Relaxed crystal structures

Ga2HfSe4 (P-3m1), relaxed in r2SCAN+D4:
{"group": "P-3m1", "cell": {"a": 3.765, "c": 14.304}, "sites": [["Hf", "1a", 0, 0, 0], ["Se", "2d", "1/3", "2/3", 0.1086], ["Se", "2d", "2/3", "1/3", 0.3349], ["Ga", "2c", 0, 0, 0.4152]]}

PtHfSe2S2 (P-3m1), relaxed in r2SCAN+D4:
{"group": "P-3m1", "cell": {"a": 3.668, "c": 11.694}, "sites": [["Hf", "1a", 0, 0, 0], ["S", "2d", "1/3", "2/3", 0.1216], ["Se", "2d", "2/3", "1/3", 0.3861], ["Pt", "1b", 0, 0, 0.5]]}

PtHfSe2S2 (R-3m), relaxed in r2SCAN+D4:
{"group": "R-3m", "cell": {"a": 3.667, "c": 35.699}, "sites": [["Hf", "3a", 0, 0, 0], ["S", "6c", 0, 0, 0.3731], ["Se", "6c", 0, 0, 0.1293], ["Pt", "3b", 0, 0, 0.5]]}

HfSe2S (P21/m), relaxed in r2SCAN+D4:
{"group": "P2_1/m", "cell": {"a": 5.264, "b": 3.676, "c": 9.414, "beta": 97.62}, "sites": [["Hf", "2e", 0.2166, 0.25, 0.3547], ["Se", "2e", 0.0513, 0.25, 0.82], ["Se", "2e", 0.6069, 0.25, 0.8252], ["S", "2e", 0.738, 0.25, 0.4518]]}

PtHfSe2S2 (P2/m), relaxed in r2SCAN+D4:
{"group": "P2/m", "cell": {"a": 6.088, "b": 3.668, "c": 6.128, "beta": 85.24}, "sites": [["Hf", "1a", 0, 0, 0], ["Pt", "1e", 0.5, 0.5, 0], ["Se", "2m", 0.3379, 0, 0.2497], ["S", "2n", 0.8057, 0.5, 0.2306]]}
